Relaxed point defects in BaFeO3 (R3m)

Each is one defect in a periodic cell, named by the atoms that it adds and removes. Nearby atoms may have rearranged, and its site needn't be the most stable one. Unless it was free, the lattice is the bulk crystal's, which may come from another functional.

One O vacancy (Ba24Fe24O71), relaxed in r2SCAN+U:
119
Lattice="0 9.884 0 8.5598 -4.942 0 -11.413 6.5893 -18.6973" pbc="T T T"
Fe -8.619 8.271 -17.95
Fe -5.725 3.309 -17.87
Fe -2.875 8.245 -17.87
O -9.638 7.442 -16.566
O -8.411 9.568 -16.566
O -4.47 2.613 -16.541
O -5.748 4.77 -16.539
O -4.151 7.535 -16.539
O -1.645 7.506 -16.541
O -2.864 9.686 -16.522
O -6.967 12.464 -16.522
Ba -2.883 4.959 -16.421
Ba -5.658 9.969 -16.421
Ba -8.609 14.741 -16.421
Fe -5.728 3.318 -15.283
Fe -2.884 8.244 -15.283
Fe -8.607 8.264 -15.237
O -8.504 6.732 -14.273
O -7.229 8.94 -14.273
Ba -2.838 1.661 -14.157
O -4.446 4.046 -14.24
O -2.873 6.769 -14.24
O -4.139 8.985 -14.223
O -1.586 8.962 -14.238
Ba -8.564 11.511 -14.157
O -5.701 11.719 -14.238
O -6.997 13.918 -14.223
O -1.366 4.083 -14.118
Ba -5.681 6.574 -14.076
Fe 0.004 3.292 -12.664
Fe -2.836 8.228 -12.657
Fe -5.691 13.168 -12.657
Ba 0.015 -0.005 -11.896
Ba -2.826 4.926 -11.902
Ba -5.695 9.873 -11.896
O -4.233 2.446 -11.764
O -1.381 7.385 -11.764
O -2.835 9.899 -11.75
O -7.137 12.332 -11.75
O -1.418 2.426 -11.738
O -5.691 4.961 -11.749
O 0.043 4.957 -11.738
O -7.094 7.39 -11.75
O -4.289 7.39 -11.749
Fe -5.694 6.582 -10.698
Fe 0.02 6.581 -10.71
Fe -2.836 11.518 -10.71
O 1.376 0.774 -9.455
O -2.838 3.363 -9.462
O -4.201 5.72 -9.451
O -1.478 5.718 -9.462
O -5.689 8.305 -9.455
O 0.017 8.302 -9.457
O -4.328 10.661 -9.457
Ba 0.018 3.284 -9.351
O 1.515 5.721 -9.449
O -1.343 10.653 -9.449
Ba -5.689 3.286 -9.347
Ba -2.837 8.226 -9.347
Fe -2.838 4.933 -8.523
Fe 2.873 4.934 -8.514
Fe 0.016 9.871 -8.514
O 0.018 1.421 -7.195
O -4.078 4.214 -7.201
O -1.595 4.215 -7.2
O 1.631 4.216 -7.195
O 4.116 4.216 -7.193
O -2.836 6.367 -7.201
O 2.876 6.367 -7.193
O -1.223 9.151 -7.193
O 1.26 9.154 -7.193
Ba -2.835 1.637 -7.087
Ba 2.868 1.639 -7.086
Ba 0.018 6.579 -7.087
Fe -2.838 4.933 -5.951
Fe 2.871 4.933 -5.94
Fe 0.017 9.873 -5.94
O 1.294 0.729 -4.895
O 4.44 0.731 -4.907
O -2.839 3.459 -4.902
O 2.869 3.457 -4.895
O -1.562 5.671 -4.902
O 1.593 5.677 -4.904
O 4.146 5.67 -4.886
O 0.016 8.4 -4.886
O -1.267 10.608 -4.904
Ba 0.01 3.289 -4.845
Ba -2.839 8.23 -4.844
Ba 2.866 8.227 -4.844
Fe 5.713 -0.004 -3.34
Fe 2.858 4.946 -3.318
Fe -0.001 9.878 -3.318
Ba 2.856 1.645 -2.598
Ba 0.009 6.593 -2.555
Ba 5.707 6.58 -2.555
O -0.016 1.677 -2.451
O 1.393 4.117 -2.451
O 1.451 -0.814 -2.385
O 4.259 -0.84 -2.438
O 5.71 1.674 -2.438
O -1.411 4.109 -2.401
O 4.284 4.093 -2.385
O 2.846 6.622 -2.412
O -1.459 9.051 -2.412
Fe 2.864 -1.637 -1.367
Fe 0.011 3.288 -1.386
Fe 5.704 3.28 -1.367
O 7.035 -2.505 -0.118
O 2.93 0.048 -0.076
Ba 5.742 -0.02 -0.093
O 4.276 2.381 -0.076
O 1.35 2.515 -0.128
O 7.194 2.453 -0.118
O -0.02 5.045 -0.118
O 5.699 5.028 -0.1
O 1.348 7.376 -0.1
O 4.325 7.369 -0.118
Ba -0.007 0.008 -0.015
Ba 2.843 4.944 -0.015
